Relaxed structures from a DFT study of Al(CH3CH(CH2)CH3)F adsorbed on Al/Co-terminated CoAl(110)

They can include metastable forms and reference structures, such as a clean host or a free molecule. Learned potentials proposed many of the starting structures, and made any amorphous part.

A slab (Al33C4Co32FH9), relaxed in rev-vdW-DF2 with the first 32 atoms held:
79
Lattice="9.8332 0 0 -3.2777 9.2708 0 0 0 25" pbc="T T F"
Al 0 0 6
Co 2.458 0 6
Al 4.917 0 6
Co 7.375 0 6
Co -0.819 2.318 6
Al 1.639 2.318 6
Co 4.097 2.318 6
Al 6.555 2.318 6
Al -1.639 4.635 6
Co 0.819 4.635 6
Al 3.278 4.635 6
Co 5.736 4.635 6
Co -2.458 6.953 6
Al 0 6.953 6
Co 2.458 6.953 6
Al 4.917 6.953 6
Co 0.819 1.159 8.007
Al 3.278 1.159 8.007
Co 5.736 1.159 8.007
Al 8.194 1.159 8.007
Al 0 3.477 8.007
Co 2.458 3.477 8.007
Al 4.917 3.477 8.007
Co 7.375 3.477 8.007
Co -0.819 5.794 8.007
Al 1.639 5.794 8.007
Co 4.097 5.794 8.007
Al 6.555 5.794 8.007
Al -1.639 8.112 8.007
Co 0.819 8.112 8.007
Al 3.278 8.112 8.007
Co 5.736 8.112 8.007
Al 0.001 -0.001 10.022
Co 2.455 0.007 9.995
Al 4.921 0.001 9.998
Co -0.813 2.315 10.001
Al 1.639 2.322 10.024
Co 4.098 2.315 9.987
Al 6.564 2.312 10.014
Al -1.638 4.631 9.998
Co 0.826 4.647 10.023
Al 3.275 4.638 10.022
Co 5.739 4.635 9.987
Co 2.45 6.943 10.023
Al -0.006 6.958 10.022
Al 4.913 6.952 10.024
Co 7.367 6.954 9.995
Co 4.102 9.266 10.001
Co 5.734 1.133 11.928
Co 0.823 1.158 11.949
Co 7.399 3.487 11.928
Co -0.868 5.775 11.915
Co 5.737 8.109 11.949
Co 0.821 8.164 11.915
Co 2.485 3.501 11.969
Co 4.083 5.761 11.969
Al 8.191 1.161 12.138
Al 4.952 3.451 12.059
Al -1.631 8.106 12.132
Al 3.27 1.195 12.157
Al 0.028 3.476 12.154
Al 6.519 5.79 12.157
Al 3.288 8.086 12.154
Al 1.554 5.854 12.3
Al 3.256 4.649 14.037
F 1.767 5.703 14.215
H 4.878 1.931 14.801
H 6.361 4.019 14.795
C 4.82 2.003 15.902
C 6.275 4.057 15.896
C 3.745 4.307 15.92
H 3.862 1.559 16.215
H 6.376 5.11 16.203
H 5.633 1.382 16.308
H 7.132 3.498 16.304
H 3.83 5.325 16.348
C 4.947 3.457 16.36
H 2.813 3.89 16.351
H 4.959 3.451 17.468

A slab (Al33C4Co32FH9), relaxed in rev-vdW-DF2 with the first 32 atoms held:
79
Lattice="9.8332 0 0 -3.2777 9.2708 0 0 0 25" pbc="T T F"
Al 0 0 6
Co 2.458 0 6
Al 4.917 0 6
Co 7.375 0 6
Co -0.819 2.318 6
Al 1.639 2.318 6
Co 4.097 2.318 6
Al 6.555 2.318 6
Al -1.639 4.635 6
Co 0.819 4.635 6
Al 3.278 4.635 6
Co 5.736 4.635 6
Co -2.458 6.953 6
Al 0 6.953 6
Co 2.458 6.953 6
Al 4.917 6.953 6
Co 0.819 1.159 8.007
Al 3.278 1.159 8.007
Co 5.736 1.159 8.007
Al 8.194 1.159 8.007
Al 0 3.477 8.007
Co 2.458 3.477 8.007
Al 4.917 3.477 8.007
Co 7.375 3.477 8.007
Co -0.819 5.794 8.007
Al 1.639 5.794 8.007
Co 4.097 5.794 8.007
Al 6.555 5.794 8.007
Al -1.639 8.112 8.007
Co 0.819 8.112 8.007
Al 3.278 8.112 8.007
Co 5.736 8.112 8.007
Co 2.466 0.011 10.022
Al 4.915 0.003 10.019
Co 7.379 0 9.988
Al 1.632 2.322 10.024
Co 4.088 2.308 10.023
Al 6.551 2.316 10.024
Co 9.005 2.318 9.997
Al -1.639 4.634 10.022
Co 0.816 4.642 9.996
Al 3.281 4.636 9.999
Co 5.74 4.63 10.001
Al 4.925 6.948 10.014
Co -2.452 6.951 10.002
Al -0.002 6.956 10.022
Co 2.459 6.951 9.987
Al -3.276 9.268 9.999
Co 0.774 1.139 11.918
Co 2.461 3.527 11.919
Co 7.376 3.473 11.949
Co -0.817 5.791 11.947
Co 4.097 5.767 11.927
Co 5.765 8.124 11.928
Co 5.718 1.125 11.965
Co 0.846 8.138 11.963
Al 0.008 3.469 12.133
Al 6.553 5.797 12.14
Al 3.318 8.086 12.061
Al 8.159 1.151 12.163
Al 4.926 3.452 12.155
Al 1.633 5.832 12.152
Al -1.606 8.113 12.158
Al 3.191 1.221 12.309
Al 1.562 9.224 14.023
F 3.425 1.059 14.263
H 3.67 7.243 14.713
H 1.367 6.289 15.145
C 3.179 7.389 15.703
C 2.461 8.752 15.711
H 2.669 5.263 15.796
H 6.47 0.296 15.878
C 2.181 6.246 15.889
H 5.047 8.104 16.578
H 1.749 8.803 16.555
H 4.805 6.345 16.724
C 4.294 7.32 16.75
H 1.714 6.304 16.886
H 3.882 7.463 17.762

A slab (Al33C4Co32FH9), relaxed in rev-vdW-DF2 with the first 32 atoms held:
79
Lattice="9.8332 0 0 -3.2777 9.2708 0 0 0 25" pbc="T T F"
Al 0 0 6
Co 2.458 0 6
Al 4.917 0 6
Co 7.375 0 6
Co -0.819 2.318 6
Al 1.639 2.318 6
Co 4.097 2.318 6
Al 6.555 2.318 6
Al -1.639 4.635 6
Co 0.819 4.635 6
Al 3.278 4.635 6
Co 5.736 4.635 6
Co -2.458 6.953 6
Al 0 6.953 6
Co 2.458 6.953 6
Al 4.917 6.953 6
Co 0.819 1.159 8.007
Al 3.278 1.159 8.007
Co 5.736 1.159 8.007
Al 8.194 1.159 8.007
Al 0 3.477 8.007
Co 2.458 3.477 8.007
Al 4.917 3.477 8.007
Co 7.375 3.477 8.007
Co -0.819 5.794 8.007
Al 1.639 5.794 8.007
Co 4.097 5.794 8.007
Al 6.555 5.794 8.007
Al -1.639 8.112 8.007
Co 0.819 8.112 8.007
Al 3.278 8.112 8.007
Co 5.736 8.112 8.007
Al 0 0.005 9.998
Co 2.457 0.001 9.988
Al 4.92 -0.001 10.02
Al 1.631 2.324 10.015
Co 4.096 2.319 9.989
Al 6.555 2.313 10.024
Co 9.007 2.321 10.001
Co 0.815 4.64 10.001
Al 3.273 4.634 9.999
Co 5.739 4.627 9.998
Al 8.192 4.636 10.022
Al 4.923 6.948 10.023
Co -2.451 6.953 9.996
Al 0.003 6.953 10.021
Co 2.467 6.962 10.021
Co 4.092 9.259 10.023
Co 0.794 1.152 11.928
Co 2.457 3.504 11.93
Co 7.369 3.476 11.949
Co 4.094 5.74 11.916
Co -0.823 5.799 11.947
Co 5.786 8.132 11.916
Co 5.711 1.132 11.966
Co 0.835 8.144 11.963
Al 3.238 1.187 12.074
Al 0.002 3.476 12.141
Al 6.547 5.8 12.132
Al 8.168 1.16 12.153
Al 4.919 3.437 12.167
Al 1.628 5.822 12.154
Al -1.602 8.124 12.156
Al 3.365 8.05 12.298
Al 1.642 9.206 14.025
F 3.152 8.203 14.228
H -1.092 8.018 15.084
H 3.7 1.461 15.652
C 4.282 0.532 15.795
H 1.54 0.203 15.881
H 1.08 6.958 15.879
C -1.182 8.539 16.054
H 5.205 0.828 16.331
C 0.202 8.801 16.648
H -1.787 7.897 16.714
C 0.963 7.487 16.842
H 1.97 7.657 17.252
H 0.424 6.811 17.523
H 0.055 9.253 17.649

A slab (Al33C4Co32FH9), relaxed in rev-vdW-DF2 with the first 32 atoms held:
79
Lattice="9.8332 0 0 -3.2777 9.2708 0 0 0 25" pbc="T T F"
Al 0 0 6
Co 2.458 0 6
Al 4.917 0 6
Co 7.375 0 6
Co -0.819 2.318 6
Al 1.639 2.318 6
Co 4.097 2.318 6
Al 6.555 2.318 6
Al -1.639 4.635 6
Co 0.819 4.635 6
Al 3.278 4.635 6
Co 5.736 4.635 6
Co -2.458 6.953 6
Al 0 6.953 6
Co 2.458 6.953 6
Al 4.917 6.953 6
Co 0.819 1.159 8.007
Al 3.278 1.159 8.007
Co 5.736 1.159 8.007
Al 8.194 1.159 8.007
Al 0 3.477 8.007
Co 2.458 3.477 8.007
Al 4.917 3.477 8.007
Co 7.375 3.477 8.007
Co -0.819 5.794 8.007
Al 1.639 5.794 8.007
Co 4.097 5.794 8.007
Al 6.555 5.794 8.007
Al -1.639 8.112 8.007
Co 0.819 8.112 8.007
Al 3.278 8.112 8.007
Co 5.736 8.112 8.007
Al 0 0.005 10.024
Co -0.813 2.329 10.023
Al 1.635 2.318 10.019
Co 4.099 2.317 9.987
Al 6.556 2.314 9.999
Co 0.812 4.625 10.022
Al 3.275 4.636 10.022
Co 5.729 4.636 9.996
Al 8.189 4.64 10.024
Co 2.462 6.948 10.002
Co -2.461 6.961 9.997
Al 0.004 6.952 9.999
Al 4.918 6.953 10.022
Co -0.818 9.267 9.988
Al 1.647 9.264 10.014
Co 4.103 9.269 10.001
Co 5.762 1.168 11.927
Co 7.328 3.458 11.919
Co -0.816 5.844 11.918
Co 4.101 5.793 11.947
Co 0.818 8.081 11.928
Co 5.74 8.113 11.949
Co 0.845 1.187 11.965
Co 2.443 3.443 11.963
Al 3.316 1.13 12.061
Al 6.565 5.789 12.133
Al 3.275 8.114 12.139
Al 8.221 1.158 12.155
Al 4.88 3.469 12.152
Al 1.649 5.763 12.158
Al -1.643 8.147 12.163
Al -0.087 3.538 12.309
Al 1.66 2.41 14.023
F 0.144 3.371 14.263
H 4.213 1.053 14.699
H 4.386 3.537 15.146
C 3.923 1.466 15.692
C 2.403 1.713 15.71
H 5.777 2.624 15.781
H 1.863 0.762 15.882
C 4.691 2.774 15.883
H 2.132 2.374 16.554
H 0.565 8.732 16.553
H 5.435 0.247 16.696
C 4.348 0.422 16.729
H 4.495 3.191 16.884
H 4.088 0.76 17.746

A slab (Al33C4Co32FH9), relaxed in rev-vdW-DF2 with the first 32 atoms held:
79
Lattice="9.8332 0 0 -3.2777 9.2708 0 0 0 25" pbc="T T F"
Al 0 0 6
Co 2.458 0 6
Al 4.917 0 6
Co 7.375 0 6
Co -0.819 2.318 6
Al 1.639 2.318 6
Co 4.097 2.318 6
Al 6.555 2.318 6
Al -1.639 4.635 6
Co 0.819 4.635 6
Al 3.278 4.635 6
Co 5.736 4.635 6
Co -2.458 6.953 6
Al 0 6.953 6
Co 2.458 6.953 6
Al 4.917 6.953 6
Co 0.819 1.159 8.007
Al 3.278 1.159 8.007
Co 5.736 1.159 8.007
Al 8.194 1.159 8.007
Al 0 3.477 8.007
Co 2.458 3.477 8.007
Al 4.917 3.477 8.007
Co 7.375 3.477 8.007
Co -0.819 5.794 8.007
Al 1.639 5.794 8.007
Co 4.097 5.794 8.007
Al 6.555 5.794 8.007
Al -1.639 8.112 8.007
Co 0.819 8.112 8.007
Al 3.278 8.112 8.007
Co 5.736 8.112 8.007
Co 7.367 0 9.997
Al 9.827 0.004 10.024
Al 1.643 2.318 10
Co 4.101 2.313 10.002
Al 6.556 2.316 10.022
Co 9.01 2.324 9.996
Co 0.82 4.634 9.987
Al 3.286 4.63 10.015
Co 5.742 4.633 10.002
Al 8.192 4.637 10.021
Al 4.919 6.95 9.999
Co -2.45 6.964 10.021
Al -0.001 6.957 10.018
Co 2.462 6.953 9.987
Co -0.829 9.261 10.023
Al 1.634 9.269 10.025
Co 0.822 1.208 11.92
Co 5.736 1.154 11.949
Co 2.458 3.45 11.929
Co 7.377 3.473 11.946
Co 4.126 5.805 11.929
Co 5.691 8.092 11.919
Co -0.794 5.819 11.96
Co 0.802 8.078 11.967
Al 8.202 1.151 12.133
Al 4.914 3.479 12.14
Al 1.679 5.768 12.06
Al 3.287 1.134 12.155
Al -0.006 3.513 12.15
Al 6.588 5.795 12.157
Al 3.243 8.104 12.163
Al -1.725 8.173 12.312
Al -0.083 6.888 14.023
F -1.485 8.006 14.267
H 1.902 4.771 14.716
H -0.467 3.992 15.133
C 1.418 4.956 15.702
C 0.807 6.37 15.704
H 0.749 2.875 15.804
C 0.335 3.892 15.886
H 1.6 7.127 15.855
H 3.329 5.53 16.589
H 0.11 6.483 16.555
H 2.955 3.794 16.735
C 2.518 4.806 16.757
H -0.136 3.992 16.878
H 2.113 4.98 17.767
